Relaxed crystal structures

CaReO3 (C2/m), no spin, relaxed in r2SCAN:
{"group": "C2/m", "cell": {"a": 12.24, "b": 5.544, "c": 4.202, "beta": 104.62}, "sites": [["Ca", "4i", 0.1597, 0, 0.2107], ["Re", "4i", 0.43, 0, 0.268], ["O", "4g", 0, 0.2734, 0], ["O", "8j", 0.1644, 0.2542, 0.6837]]}

SrTcO3 (Pnma), relaxed in HSE06:
{"group": "Pnma", "cell": {"a": 5.567, "b": 7.881, "c": 5.592}, "sites": [["Sr", "4c", 0.0142, 0.25, 0.4976], ["Tc", "4a", 0, 0, 0], ["O", "4c", 0.496, 0.25, 0.5482], ["O", "8d", 0.2292, 0.525, 0.7293]]}

SrTcO3 (C2/m), relaxed in r2SCAN:
{"group": "C2/m", "cell": {"a": 12.616, "b": 5.783, "c": 4.251, "beta": 104.35}, "sites": [["Sr", "4i", 0.1591, 0, 0.1956], ["Tc", "4i", 0.4341, 0, 0.2743], ["O", "4g", 0, 0.2875, 0], ["O", "8j", 0.1563, 0.2619, 0.6821]]}

SrTcO3 (C2/c), relaxed in r2SCAN:
{"group": "C2/c", "cell": {"a": 5.642, "b": 9.739, "c": 13.862, "beta": 92.7}, "sites": [["Sr", "4e", 0, 0.0086, 0.25], ["Sr", "8f", 0.0055, 0.6675, 0.0948], ["Tc", "4a", 0, 0, 0], ["Tc", "8f", 0.9808, 0.6648, 0.8405], ["O", "4e", 0, 0.4992, 0.25], ["O", "8f", 0.2433, 0.2567, 0.2644], ["O", "8f", 0.7926, 0.4148, 0.0612], ["O", "8f", 0.9539, 0.1628, 0.4149], ["O", "8f", 0.2986, 0.4147, 0.0973]]}
